Relaxed structures from a DFT study of an O vacancy near the interface of amorphous SiO2 on amorphous InGaZnO4

They can include metastable forms and reference structures, such as a clean host or a free molecule. Learned potentials proposed many of the starting structures, and made any amorphous part.

A periodic cell (Ga20In20O149Si35Zn20, charge +1, net moment 1 μB), relaxed in HSE06:
244
Lattice="11 0 0 0 11 0 0 0 26.3236" pbc="T T T"
Si 9.316 10.091 0.106
O 7.627 9.974 0.205
O 9.768 0.557 0.432
O 6.72 1.904 0.416
O 1.551 7.503 0.529
Zn 8.846 2.157 0.569
O 4.654 3.76 0.569
Zn 0.427 5.815 0.59
Ga 6.271 0.165 0.727
O 2.166 2.513 0.731
O 2.168 10.466 0.825
In 5.386 5.803 0.908
O 9.519 6.056 0.988
O 6.629 7.465 1.115
O 10.002 9.049 1.172
In 8.598 7.615 1.846
Ga 0.912 8.72 1.923
Zn 2.987 3.881 1.978
In 1.892 1.012 2.198
O 9.055 3.218 2.172
O 1.033 4.734 2.199
O 6.008 10.786 2.486
O 4.297 5.415 2.672
Zn 4.576 9.396 2.744
Ga 10.681 3.605 2.871
O 2.702 8.47 2.862
O 10.968 7.487 3.103
O 0.731 10.266 3.118
O 5.975 2.829 3.213
O 0.452 2.018 3.353
Zn 7.837 2.485 3.424
O 3.477 10.944 3.389
O 3.112 2.546 3.454
O 8.144 8.561 3.63
Ga 5.517 4.504 3.794
Zn 3.641 6.992 3.761
Zn 7.387 10.307 3.841
O 6.985 5.598 3.908
Zn 0.788 5.9 3.889
In 5.004 1.205 4.032
O 8.526 0.85 4.229
Ga 2.202 9.85 4.179
O 5.116 8.222 4.296
O 10.335 4.518 4.511
In 10.602 0.614 4.647
Zn 6.823 7.401 4.799
In 9.916 8.144 4.772
O 2.389 6.133 4.953
Ga 2.499 2.193 5.161
O 6.161 10.907 5.286
O 1.686 0.554 5.433
In 8.385 4.95 5.359
O 4.728 4.571 5.462
O 7.267 3.184 5.631
O 2.578 9.008 5.731
O 10.503 9.83 5.7
O 8.529 6.962 5.809
O 4.187 1.862 5.915
Zn 5.061 9.32 5.998
O 0.142 7.001 6.128
In 7.877 1.245 6.343
O 10.058 1.853 6.314
O 1.828 3.539 6.302
Zn 10.814 3.648 6.332
Ga 3.12 4.97 6.294
Ga 1.852 7.511 6.516
Ga 5.632 3.54 6.745
O 6.207 7.988 7.026
O 9.393 4.8 7.301
In 1.962 10.473 7.276
O 2.944 6.364 7.465
Ga 9.995 6.618 7.546
O 8.158 10.537 7.485
Ga 4.454 0.985 7.631
O 6.079 1.851 7.61
Zn 10.013 9.812 7.566
O 4.211 10.162 7.57
O 6.535 4.92 7.721
O 3.951 3.877 7.896
Ga 7.514 8.875 7.937
O 2.702 1.248 8.249
O 1.535 8.604 8.19
Zn 10.302 1.633 8.331
O 9.197 8.123 8.274
Ga 2.322 3.028 8.405
Zn 5.695 6.644 8.4
O 8.437 2.242 8.472
O 0.26 10.96 8.472
Ga 7.943 4.046 8.592
O 0.499 3.227 8.771
O 0.323 6.137 8.837
Ga 6.755 1.526 9.399
In 2.261 6.969 9.405
O 4.329 7.652 9.507
O 6.85 9.185 9.649
O 4.998 0.72 9.689
Ga 10.76 4.651 9.719
In 4.732 9.631 9.698
Zn 4.774 4.1 9.771
O 6.562 3.328 9.957
O 8.923 4.798 9.989
Zn 0.852 9.608 9.982
O 3.037 3.038 10.241
O 6.321 6.201 10.443
O 3.501 5.561 10.568
O 2.764 10.122 10.684
O 7.645 0.808 10.841
In 3.071 1.115 10.852
In 8.334 9.832 10.922
O 10.337 10.389 10.984
O 1.36 7.969 11.105
Ga 7.932 5.826 11.238
Ga 4.779 6.763 11.287
O 0.512 4.919 11.384
Zn 2.358 4.31 11.529
O 9.838 2.458 11.677
O 9.037 7.187 11.73
In 7.806 2.714 11.783
O 4.728 8.509 12.05
Ga 10.692 0.863 12.052
O 1.31 1.756 12.295
In 0.123 6.862 12.381
O 5.831 2.488 12.454
O 7.562 4.634 12.593
In 2.683 8.938 12.69
O 3.728 0.858 12.825
Zn 10.766 3.699 12.813
O 7.58 9.491 12.827
O 4.529 5.714 13.071
Si 5.122 1.416 13.448
O 2.174 6.896 13.408
O 2.408 4.223 13.492
Zn 8.502 7.884 13.511
Ga 5.755 9.159 13.527
O 9.946 0.05 13.582
O 10.353 5.372 13.735
O 5.988 0.108 13.789
In 5.86 4.19 13.817
O 10.39 8.35 13.755
O 1.359 10.086 13.757
Zn 7.944 0.158 13.887
Si 3.1 5.676 13.919
In 2.445 2.117 14.078
O 8.127 2.105 14.099
Si 10.857 9.819 14.235
O 6.639 7.676 14.332
O 4.105 9.21 14.517
O 4.616 2.467 14.585
Si 9.37 2.558 15.016
Si 9.794 5.447 15.245
O 8.636 6.587 15.37
O 6.369 5.195 15.457
O 3.42 5.681 15.5
Si 6.983 6.646 15.556
O 9.161 4.013 15.662
O 10.409 9.958 15.805
O 1.894 1.958 15.97
Si 4.069 9.672 16.083
O 9.827 1.522 16.156
O 0.034 5.757 16.198
O 5.408 10.54 16.326
O 7.922 10.84 16.437
O 2.768 10.535 16.463
Si 9.54 0.001 16.673
O 4.376 3.748 17.009
Si 3.585 5.139 17.026
O 6.617 7.332 16.964
Si 2.41 0.982 17.133
O 4.197 8.429 17.088
Si 6.527 0.204 17.248
O 6.26 1.8 17.334
O 2.092 4.968 17.64
Si 0.585 5.552 17.688
Si 5.268 7.491 17.849
Si 4.922 2.544 17.916
O 3.732 1.456 17.955
O 4.465 6.103 17.983
O 1.256 0.849 18.245
O 9.877 10.798 18.222
O 0.584 7.034 18.329
O 10.596 4.581 18.522
O 6.528 10.59 18.739
Si 10.905 0.711 19.091
O 10.102 2.098 19.282
O 5.799 8.112 19.253
O 5.32 3.106 19.382
O 2.624 8.133 19.62
Si 10.345 3.602 19.782
Si 1.187 7.406 19.765
Si 5.913 9.62 19.877
O 4.385 9.973 20.293
O 0.243 0.046 20.509
O 3.117 3.983 20.464
O 0.205 8.414 20.549
O 1.389 6.04 20.586
O 0.652 3.54 20.709
Si 4.702 3.848 20.666
O 9.107 4.12 20.704
O 5.244 5.365 20.858
Si 3.366 8.863 20.865
Si 1.785 4.581 21.119
O 6.757 9.765 21.233
Si 0.64 9.748 21.371
O 4.088 7.694 21.739
O 2.225 9.644 21.701
O 5.001 2.998 22.002
Si 5.021 6.415 22.068
Si 8.831 3.974 22.291
O 6.495 6.942 22.412
O 7.558 3.034 22.554
O 1.921 4.726 22.711
O 8.917 8.041 22.844
O 10.878 9.804 22.771
Si 6.795 10.362 22.757
O 6.108 0.822 22.853
Si 6.129 2.418 22.994
O 10.17 3.437 23.009
O 8.551 5.417 23.028
O 8.377 10.609 23.055
Si 7.865 6.889 23.22
O 4.365 5.585 23.324
Si 9.456 9.472 23.413
O 6.151 9.359 23.821
Si 2.923 5.081 23.908
O 5.777 2.862 24.516
Si 10.575 3.466 24.579
O 2.363 6.367 24.732
O 0.741 2.383 24.835
O 2.973 3.722 24.804
O 7.582 6.932 24.824
O 9.673 9.424 25.001
O 2.986 0.945 25.113
O 2.825 9.104 25.079
O 10.892 4.955 25.177
O 9.139 3.196 25.322
Si 2.251 2.388 25.434
In 8.696 5.28 25.63
In 6.183 8.465 25.623
Si 2.747 7.598 25.714
Si 3.169 10.5 25.879
Si 5.95 3.215 26.083
O 4.299 7.297 26.189
O 6.867 4.56 26.294
O 4.778 10.322 26.313

A periodic cell (Ga20In20O149Si35Zn20, charge +1, net moment 1 μB), relaxed in HSE06:
244
Lattice="11 0 0 0 11 0 0 0 26.3236" pbc="T T T"
O 4.765 10.329 -0.001
Si 9.307 10.095 0.102
O 7.618 9.98 0.195
O 9.756 0.563 0.428
O 6.71 1.911 0.412
O 1.546 7.507 0.528
Zn 8.838 2.164 0.569
O 4.644 3.769 0.567
Zn 0.423 5.819 0.588
Ga 6.266 0.171 0.722
O 2.16 2.514 0.727
O 2.152 10.466 0.822
In 5.383 5.811 0.911
O 9.516 6.062 0.991
O 6.629 7.472 1.117
O 9.993 9.056 1.171
In 8.598 7.619 1.856
Ga 0.911 8.728 1.918
Zn 2.991 3.882 1.973
In 1.895 1.016 2.197
O 9.055 3.223 2.172
O 1.037 4.739 2.193
O 6.016 10.79 2.483
O 4.304 5.417 2.677
Zn 4.583 9.396 2.733
Ga 10.683 3.61 2.867
O 2.703 8.472 2.856
O 10.969 7.495 3.101
O 0.733 10.269 3.121
O 5.982 2.836 3.209
O 0.452 2.021 3.345
O 3.119 2.546 3.448
Zn 7.843 2.489 3.432
O 3.484 10.945 3.378
O 8.148 8.559 3.643
Ga 5.525 4.508 3.799
Zn 3.645 6.995 3.757
Zn 7.391 10.307 3.841
O 6.991 5.604 3.921
Zn 0.796 5.907 3.881
In 5.013 1.206 4.024
O 8.532 0.849 4.229
Ga 2.211 9.851 4.171
O 5.12 8.224 4.282
O 10.34 4.529 4.504
In 10.611 0.615 4.641
Zn 6.824 7.401 4.821
In 9.926 8.151 4.778
O 2.395 6.136 4.95
Ga 2.514 2.197 5.16
O 6.163 10.906 5.282
O 1.7 0.558 5.425
In 8.392 4.952 5.368
O 4.736 4.569 5.466
O 7.275 3.182 5.627
O 2.592 9.012 5.726
O 10.512 9.837 5.708
O 8.549 6.963 5.823
O 4.205 1.862 5.91
Zn 5.056 9.318 5.981
O 0.156 7.013 6.133
In 7.888 1.247 6.341
O 10.072 1.865 6.298
O 1.839 3.541 6.29
Zn 10.835 3.659 6.315
Ga 3.124 4.967 6.292
Ga 1.867 7.515 6.515
Ga 5.64 3.539 6.75
O 6.209 7.969 6.991
O 9.414 4.796 7.299
In 1.978 10.48 7.265
O 2.953 6.361 7.459
Ga 10.004 6.62 7.545
O 8.162 10.533 7.477
Ga 4.479 0.98 7.621
O 6.098 1.848 7.619
Zn 10.023 9.823 7.578
O 4.228 10.158 7.565
O 6.555 4.919 7.715
O 3.964 3.874 7.904
Ga 7.52 8.86 7.891
O 1.566 8.613 8.2
O 2.736 1.242 8.252
Zn 10.332 1.648 8.298
O 9.203 8.129 8.274
Ga 2.35 3.018 8.438
Zn 5.701 6.637 8.403
O 8.462 2.235 8.462
O 0.286 10.973 8.46
Ga 7.96 4.041 8.593
O 0.524 3.228 8.775
O 0.328 6.143 8.839
Ga 6.799 1.508 9.408
In 2.272 6.948 9.403
O 4.334 7.633 9.506
O 6.835 9.147 9.601
O 5.042 0.693 9.702
Ga 10.771 4.648 9.722
In 4.734 9.608 9.681
Zn 4.8 4.087 9.788
O 6.596 3.318 9.944
O 8.931 4.816 9.983
Zn 0.889 9.608 9.964
O 3.071 3.021 10.259
O 6.318 6.181 10.445
O 3.506 5.545 10.556
O 2.811 10.114 10.736
O 7.723 0.794 10.845
In 3.168 1.109 10.885
In 8.313 9.751 10.874
O 10.296 10.329 10.898
O 1.378 7.982 11.104
Ga 7.928 5.812 11.248
Ga 4.78 6.726 11.308
O 0.546 4.923 11.365
Zn 2.418 4.282 11.574
O 9.828 2.54 11.694
O 9.033 7.184 11.726
In 7.764 2.731 11.806
Ga 10.556 0.87 11.858
O 1.263 1.546 12.121
O 4.749 8.48 12.056
O 5.748 2.459 12.35
In 0.135 6.844 12.348
O 7.515 4.646 12.614
In 2.703 8.897 12.685
Zn 10.888 3.721 12.847
O 7.607 9.469 12.797
O 3.708 0.911 12.938
O 4.48 5.696 13.075
O 2.15 6.938 13.429
O 9.968 0.088 13.5
Si 5.148 1.471 13.498
O 2.288 4.253 13.485
Zn 8.524 7.877 13.514
Ga 5.762 9.176 13.513
O 5.988 0.097 13.708
O 10.332 5.398 13.713
O 10.441 8.394 13.688
Zn 7.936 0.171 13.769
O 1.385 10.18 13.837
In 5.831 4.198 13.872
Si 3.029 5.649 13.913
In 2.003 1.315 14.037
O 8.143 2.096 14.055
Si 10.824 9.86 14.198
O 6.65 7.742 14.369
O 4.086 9.241 14.502
O 4.965 2.48 14.717
Si 9.363 2.568 14.985
Si 9.786 5.463 15.226
O 8.65 6.628 15.353
O 6.371 5.261 15.477
O 3.388 5.693 15.492
O 9.14 4.026 15.618
Si 6.993 6.698 15.577
O 10.358 9.986 15.753
O 1.94 1.913 15.909
O 9.825 1.536 16.127
Si 4.081 9.684 16.075
O 0.022 5.75 16.19
O 5.396 10.59 16.297
O 2.762 10.527 16.465
O 7.906 10.858 16.459
Si 9.514 0.023 16.661
O 4.366 3.769 17.019
Si 3.57 5.154 17.01
O 6.65 7.368 17.001
Si 2.429 0.986 17.135
O 4.23 8.453 17.083
Si 6.509 0.224 17.252
O 6.276 1.819 17.375
O 2.083 4.979 17.646
Si 0.574 5.554 17.681
O 3.743 1.467 17.945
Si 4.928 2.568 17.912
Si 5.279 7.499 17.858
O 4.457 6.122 17.963
O 1.262 0.894 18.234
O 9.904 10.805 18.193
O 0.562 7.038 18.321
O 10.583 4.583 18.514
O 6.489 10.577 18.729
Si 10.911 0.726 19.077
O 10.092 2.102 19.272
O 5.777 8.106 19.28
O 5.306 3.12 19.387
O 2.601 8.134 19.618
Si 10.334 3.607 19.777
Si 1.161 7.41 19.759
Si 5.887 9.622 19.884
O 4.358 9.975 20.298
O 0.251 0.053 20.488
O 3.103 4.004 20.465
O 0.179 8.424 20.538
O 1.355 6.048 20.587
O 0.64 3.543 20.705
Si 4.688 3.861 20.668
O 9.094 4.12 20.698
O 5.237 5.375 20.86
Si 3.344 8.859 20.866
Si 1.766 4.591 21.119
O 6.735 9.782 21.236
Si 0.622 9.754 21.361
O 4.066 7.694 21.742
O 2.201 9.636 21.705
O 4.982 3.009 22.004
Si 5.007 6.421 22.07
Si 8.816 3.98 22.286
O 6.477 6.956 22.419
O 7.542 3.041 22.548
O 1.904 4.737 22.711
O 8.901 8.051 22.84
O 10.85 9.826 22.753
Si 6.771 10.372 22.763
O 6.085 0.833 22.859
Si 6.112 2.429 22.993
O 10.155 3.443 23.007
O 8.537 5.425 23.015
O 8.352 10.617 23.065
Si 7.853 6.895 23.217
O 4.353 5.587 23.324
Si 9.437 9.483 23.41
O 6.125 9.368 23.824
Si 2.911 5.082 23.906
O 5.766 2.878 24.515
Si 10.561 3.472 24.577
O 2.356 6.366 24.737
O 0.728 2.388 24.833
O 2.962 3.72 24.797
O 7.576 6.936 24.823
O 9.669 9.43 24.996
O 2.972 0.944 25.11
O 2.82 9.106 25.078
O 10.88 4.961 25.174
O 9.127 3.204 25.322
Si 2.238 2.389 25.43
In 8.688 5.288 25.634
In 6.178 8.469 25.623
Si 2.742 7.6 25.715
Si 3.158 10.502 25.88
Si 5.94 3.224 26.083
O 4.295 7.302 26.191
O 6.86 4.567 26.298

A periodic cell (Ga20In20O149Si35Zn20), relaxed in HSE06:
244
Lattice="11 0 0 0 11 0 0 0 26.3236" pbc="T T T"
Si 9.332 10.089 0.083
O 7.643 9.972 0.174
O 9.773 0.558 0.407
O 6.728 1.903 0.407
O 1.55 7.506 0.528
Zn 8.851 2.157 0.58
O 4.66 3.765 0.562
Zn 0.434 5.806 0.584
Ga 6.29 0.162 0.716
O 2.174 2.52 0.715
O 2.209 10.492 0.816
In 5.391 5.806 0.92
O 9.528 6.059 0.971
O 6.643 7.463 1.099
O 10.014 9.044 1.149
In 8.617 7.614 1.842
Ga 0.906 8.697 1.944
Zn 2.979 3.878 1.983
In 1.907 1.014 2.197
O 9.035 3.213 2.18
O 1.025 4.725 2.192
O 6.021 10.761 2.466
O 4.287 5.4 2.669
Zn 4.582 9.378 2.742
Ga 10.668 3.594 2.869
O 2.695 8.456 2.859
O 10.952 7.473 3.114
O 0.742 10.256 3.103
O 5.965 2.803 3.193
O 0.427 1.993 3.313
O 3.102 2.526 3.446
O 3.494 10.924 3.381
Zn 7.836 2.497 3.473
O 8.158 8.561 3.607
Ga 5.508 4.474 3.788
Zn 3.625 6.975 3.765
Zn 7.399 10.299 3.836
O 6.982 5.558 3.875
Zn 0.775 5.88 3.898
In 5.022 1.176 4.032
O 8.535 0.835 4.234
Ga 2.207 9.848 4.179
O 5.111 8.194 4.274
O 10.325 4.513 4.5
In 10.615 0.593 4.64
Zn 6.814 7.375 4.741
In 9.903 8.117 4.804
O 2.378 6.118 4.955
Ga 2.53 2.178 5.175
O 6.159 10.864 5.271
O 1.712 0.533 5.404
In 8.367 4.947 5.383
O 4.729 4.551 5.458
O 7.279 3.149 5.596
O 2.581 8.982 5.722
O 10.539 9.805 5.696
O 8.474 6.962 5.763
O 4.227 1.855 5.91
Zn 5.074 9.284 5.999
O 0.132 6.97 6.169
O 10.089 1.839 6.296
O 1.834 3.531 6.264
Zn 10.835 3.64 6.317
Ga 3.121 4.944 6.301
In 7.911 1.227 6.359
Ga 1.852 7.491 6.521
Ga 5.627 3.502 6.743
O 6.191 7.941 7.019
O 9.421 4.782 7.28
In 1.986 10.449 7.264
O 8.18 10.473 7.434
O 2.944 6.341 7.462
O 6.109 1.812 7.608
Ga 10.066 6.555 7.642
Zn 10.039 9.777 7.578
O 4.223 10.131 7.566
Ga 4.481 0.953 7.65
O 6.57 4.884 7.677
O 3.966 3.86 7.904
Ga 7.525 8.816 7.897
O 2.724 1.232 8.19
O 1.549 8.576 8.198
Zn 10.346 1.618 8.315
O 9.213 8.075 8.259
O 8.469 2.206 8.437
Zn 5.7 6.605 8.411
O 0.297 10.943 8.438
Ga 2.367 2.989 8.473
Ga 7.958 4.011 8.589
O 0.536 3.198 8.775
O 0.357 6.057 8.918
Ga 6.791 1.475 9.409
In 2.284 6.93 9.418
O 4.332 7.616 9.516
O 6.845 9.123 9.604
O 5.02 0.689 9.686
In 4.742 9.594 9.707
Zn 4.81 4.059 9.829
Ga 10.767 4.548 9.803
O 6.609 3.294 9.923
O 8.932 4.859 9.932
Zn 0.908 9.601 9.989
O 3.102 2.991 10.264
O 6.3 6.137 10.424
O 3.503 5.526 10.585
O 2.844 10.1 10.747
O 7.682 0.736 10.836
O 10.292 10.325 10.84
In 8.33 9.694 10.902
In 3.16 1.093 11.004
O 1.382 7.957 11.103
Ga 7.933 5.826 11.216
Ga 4.786 6.717 11.321
O 9.808 2.535 11.451
O 0.519 4.848 11.453
Zn 2.385 4.261 11.553
O 8.988 7.248 11.668
Ga 10.562 0.884 11.801
In 7.765 2.68 11.799
O 1.269 1.555 12.003
O 4.754 8.473 12.063
O 5.735 2.505 12.349
In 0.128 6.847 12.346
O 7.586 4.64 12.578
In 2.698 8.886 12.726
O 7.589 9.491 12.823
Zn 10.693 3.659 12.891
O 3.608 1.16 13.072
O 4.582 5.709 13.084
O 9.963 0.072 13.411
O 2.202 6.848 13.388
Si 5.13 1.546 13.533
O 2.49 4.163 13.492
Zn 8.524 7.89 13.518
Ga 5.767 9.191 13.519
O 5.929 0.132 13.638
O 10.412 8.385 13.65
O 10.261 5.485 13.685
O 1.39 10.115 13.749
Zn 7.911 0.21 13.76
In 5.975 4.221 13.898
Si 3.139 5.627 13.909
In 1.882 2.05 13.978
O 8.243 2.107 13.966
Si 10.851 9.865 14.117
O 6.686 7.757 14.39
O 4.114 9.224 14.519
O 5.146 2.533 14.783
Si 9.564 2.591 14.819
Si 9.783 5.462 15.22
O 8.673 6.64 15.444
O 6.382 5.308 15.524
O 3.434 5.683 15.495
O 9.17 4.002 15.55
Si 7.025 6.735 15.619
O 10.362 9.985 15.675
O 2.054 2.047 15.949
O 9.909 1.547 16.019
Si 4.096 9.733 16.07
O 0.06 5.718 16.156
O 5.428 10.628 16.269
O 7.941 10.903 16.411
O 2.785 10.575 16.463
Si 9.563 0.063 16.567
Si 3.608 5.161 17.02
O 6.66 7.427 17.027
Si 2.48 1.042 17.112
O 4.422 3.792 17.062
O 4.245 8.52 17.111
Si 6.553 0.243 17.225
O 6.33 1.832 17.408
O 2.115 4.978 17.64
Si 0.605 5.551 17.649
Si 4.977 2.573 17.931
Si 5.281 7.543 17.866
O 3.796 1.474 17.964
O 4.461 6.165 17.965
O 9.95 10.841 18.108
O 1.308 0.947 18.217
O 0.603 7.04 18.287
O 10.609 4.603 18.509
O 6.526 10.561 18.695
Si 10.94 0.746 19.016
O 10.113 2.114 19.253
O 5.774 8.117 19.307
O 5.351 3.121 19.415
O 2.632 8.156 19.598
Si 1.199 7.415 19.723
Si 10.35 3.616 19.757
Si 5.909 9.644 19.869
O 4.383 10.009 20.298
O 0.252 0.046 20.427
O 3.116 3.977 20.462
O 0.205 8.415 20.509
O 1.409 6.057 20.557
O 0.646 3.564 20.705
Si 4.702 3.864 20.674
O 9.107 4.121 20.684
Si 3.364 8.888 20.847
O 5.22 5.39 20.857
Si 1.788 4.598 21.102
O 6.761 9.81 21.221
Si 0.629 9.761 21.313
O 4.076 7.724 21.74
O 2.209 9.661 21.673
O 4.993 3.03 22.023
Si 5.011 6.445 22.061
Si 8.832 3.982 22.271
O 6.492 6.96 22.398
O 7.558 3.044 22.542
O 1.924 4.758 22.695
O 10.854 9.836 22.707
O 8.913 8.057 22.825
Si 6.787 10.38 22.754
O 6.098 0.84 22.86
Si 6.129 2.436 22.995
O 10.164 3.442 23.002
O 8.553 5.43 22.998
O 8.365 10.626 23.067
Si 7.865 6.9 23.201
O 4.365 5.618 23.325
Si 9.456 9.49 23.389
O 6.144 9.362 23.805
Si 2.923 5.101 23.899
O 5.79 2.881 24.517
Si 10.576 3.469 24.571
O 2.361 6.38 24.733
O 0.75 2.391 24.818
O 2.976 3.737 24.787
O 7.588 6.935 24.806
O 9.705 9.433 24.974
O 3 0.959 25.089
O 2.831 9.113 25.077
O 10.894 4.96 25.161
O 9.148 3.197 25.325
Si 2.26 2.399 25.421
In 8.698 5.284 25.62
In 6.186 8.468 25.611
Si 2.749 7.609 25.718
Si 3.19 10.516 25.863
Si 5.96 3.221 26.087
O 4.299 7.303 26.195
O 6.877 4.566 26.3
O 4.803 10.332 26.274

A periodic cell (Ga20In20O149Si35Zn20), relaxed in HSE06:
244
Lattice="11 0 0 0 11 0 0 0 26.3236" pbc="T T T"
Si 9.333 10.092 0.081
O 7.643 9.972 0.176
O 9.772 0.561 0.408
O 6.726 1.904 0.395
O 1.552 7.504 0.529
Zn 8.847 2.16 0.579
O 4.66 3.765 0.558
Zn 0.436 5.803 0.581
Ga 6.289 0.163 0.714
O 2.173 2.517 0.714
O 2.211 10.49 0.817
In 5.394 5.805 0.919
O 9.53 6.058 0.966
O 6.645 7.463 1.096
O 10.021 9.046 1.141
In 8.622 7.616 1.833
Ga 0.907 8.697 1.943
Zn 2.98 3.876 1.98
In 1.909 1.012 2.198
O 9.037 3.21 2.181
O 1.026 4.723 2.189
O 6.018 10.761 2.464
O 4.287 5.397 2.667
Zn 4.579 9.379 2.74
Ga 10.669 3.591 2.871
O 2.694 8.454 2.86
O 10.953 7.474 3.115
O 0.744 10.257 3.103
O 5.966 2.796 3.192
O 0.433 1.994 3.32
O 3.105 2.526 3.447
O 3.492 10.923 3.385
Zn 7.839 2.501 3.48
O 8.163 8.568 3.593
Ga 5.508 4.468 3.783
Zn 3.623 6.972 3.763
Zn 7.402 10.301 3.832
O 6.985 5.547 3.859
Zn 0.777 5.878 3.891
In 5.023 1.171 4.036
O 8.537 0.835 4.235
Ga 2.206 9.845 4.183
O 5.111 8.192 4.269
O 10.328 4.515 4.499
In 10.617 0.589 4.64
Zn 6.815 7.372 4.702
In 9.9 8.109 4.807
O 2.378 6.113 4.953
Ga 2.531 2.174 5.174
O 6.163 10.859 5.271
O 1.715 0.53 5.412
In 8.367 4.954 5.386
O 4.736 4.546 5.456
O 7.286 3.151 5.593
O 8.453 6.969 5.744
O 2.582 8.975 5.723
O 10.542 9.798 5.691
O 4.226 1.845 5.914
Zn 5.084 9.276 6.001
O 0.127 6.963 6.181
O 10.092 1.844 6.29
O 1.841 3.524 6.274
Zn 10.838 3.646 6.314
Ga 3.128 4.942 6.299
In 7.915 1.226 6.359
Ga 1.849 7.487 6.524
Ga 5.638 3.506 6.747
O 6.191 7.945 7.031
O 9.426 4.785 7.28
In 2.007 10.446 7.269
O 8.193 10.47 7.431
O 2.938 6.334 7.462
Ga 4.5 0.951 7.649
O 6.122 1.816 7.611
Zn 10.053 9.772 7.575
O 4.229 10.131 7.565
O 6.582 4.887 7.677
Ga 10.09 6.542 7.675
O 3.978 3.861 7.899
Ga 7.538 8.812 7.891
O 2.748 1.228 8.229
O 1.55 8.569 8.201
Zn 10.358 1.619 8.298
O 9.225 8.069 8.257
O 8.481 2.206 8.441
Zn 5.714 6.608 8.42
O 0.312 10.946 8.424
Ga 2.373 2.998 8.463
Ga 7.971 4.016 8.592
O 0.542 3.191 8.773
O 0.367 6.035 8.947
Ga 6.821 1.475 9.422
In 2.292 6.916 9.424
O 4.333 7.612 9.514
O 6.859 9.12 9.6
O 5.053 0.675 9.684
In 4.761 9.581 9.713
Zn 4.822 4.065 9.827
Ga 10.774 4.514 9.842
O 6.623 3.298 9.92
O 8.94 4.876 9.933
Zn 0.913 9.591 9.973
O 3.109 3.009 10.257
O 6.313 6.157 10.424
O 3.521 5.525 10.588
O 2.851 10.092 10.74
O 10.285 10.313 10.8
O 7.723 0.741 10.857
In 3.174 1.093 10.922
In 8.337 9.661 10.909
O 1.394 7.971 11.104
Ga 7.942 5.841 11.222
Ga 4.794 6.722 11.329
O 9.833 2.585 11.417
O 0.555 4.844 11.465
Zn 2.435 4.247 11.601
Ga 10.519 0.904 11.706
O 9.001 7.261 11.682
In 7.786 2.717 11.802
O 1.26 1.489 11.932
O 4.773 8.495 12.048
O 5.737 2.502 12.322
In 0.162 6.837 12.343
O 7.562 4.663 12.58
In 2.709 8.925 12.714
O 7.616 9.48 12.837
Zn 10.817 3.642 12.941
O 3.633 1.088 12.998
O 4.578 5.748 13.088
O 9.968 0.109 13.36
O 2.209 6.924 13.406
Si 5.13 1.535 13.495
O 2.457 4.227 13.509
Zn 8.557 7.889 13.542
Ga 5.774 9.196 13.515
O 5.942 0.128 13.624
O 10.473 8.43 13.613
Zn 7.91 0.231 13.709
O 10.288 5.49 13.678
O 1.395 10.251 13.79
In 1.811 1.581 13.949
O 8.234 2.121 13.942
In 5.932 4.222 13.884
Si 3.121 5.665 13.91
Si 10.834 9.915 14.097
O 6.664 7.776 14.404
O 4.094 9.251 14.502
O 5.124 2.514 14.75
Si 9.561 2.608 14.789
Si 9.783 5.468 15.201
O 8.67 6.658 15.383
O 9.162 4.015 15.531
O 6.389 5.299 15.505
O 3.439 5.745 15.498
Si 7.018 6.732 15.604
O 10.323 10.013 15.644
O 2.031 1.948 15.88
O 9.887 1.564 16.001
Si 4.095 9.714 16.069
O 0.037 5.741 16.161
O 5.407 10.634 16.264
O 7.919 10.916 16.415
O 2.773 10.524 16.5
Si 9.535 0.087 16.558
O 4.395 3.797 17.023
Si 3.6 5.18 17.005
O 6.686 7.389 17.038
Si 2.464 1.012 17.102
O 4.276 8.486 17.081
Si 6.531 0.255 17.22
O 6.307 1.844 17.391
O 2.106 4.993 17.626
Si 0.594 5.558 17.646
O 3.775 1.483 17.935
Si 4.952 2.587 17.903
Si 5.301 7.521 17.865
O 4.468 6.151 17.975
O 9.943 10.849 18.09
O 1.294 0.959 18.21
O 0.586 7.043 18.292
O 10.607 4.6 18.504
O 6.504 10.575 18.691
Si 10.928 0.75 19.009
O 10.099 2.115 19.252
O 5.781 8.119 19.299
O 5.322 3.137 19.387
O 2.619 8.149 19.597
Si 1.182 7.414 19.728
Si 10.345 3.617 19.755
Si 5.899 9.647 19.862
O 4.371 10.003 20.287
O 0.244 0.046 20.416
O 3.108 3.997 20.464
O 0.192 8.418 20.51
O 1.384 6.059 20.567
O 0.641 3.559 20.701
Si 4.694 3.873 20.66
O 9.104 4.127 20.682
Si 3.354 8.883 20.843
O 5.226 5.394 20.851
Si 1.775 4.601 21.106
O 6.748 9.815 21.216
Si 0.622 9.766 21.309
O 4.071 7.723 21.735
O 2.201 9.662 21.668
O 4.994 3.029 22.002
Si 5.007 6.444 22.057
Si 8.828 3.985 22.269
O 6.486 6.963 22.402
O 7.555 3.047 22.537
O 1.91 4.755 22.7
O 10.847 9.847 22.703
Si 6.779 10.383 22.749
O 8.909 8.062 22.821
O 6.09 0.844 22.856
Si 6.123 2.441 22.985
O 10.16 3.444 22.999
O 8.55 5.434 22.995
O 8.358 10.631 23.058
Si 7.862 6.904 23.199
O 4.356 5.612 23.314
Si 9.449 9.496 23.384
O 6.141 9.366 23.803
Si 2.917 5.098 23.897
O 5.782 2.889 24.506
Si 10.574 3.468 24.568
O 2.361 6.378 24.733
O 0.748 2.389 24.815
O 2.974 3.734 24.785
O 7.59 6.939 24.805
O 9.7 9.441 24.968
O 2.998 0.957 25.087
O 2.831 9.111 25.076
O 10.895 4.959 25.157
O 9.146 3.197 25.323
Si 2.257 2.397 25.419
In 8.697 5.284 25.615
In 6.186 8.47 25.609
Si 2.75 7.607 25.718
Si 3.19 10.515 25.862
Si 5.957 3.222 26.077
O 4.301 7.303 26.194
O 6.875 4.567 26.291
O 4.803 10.331 26.272
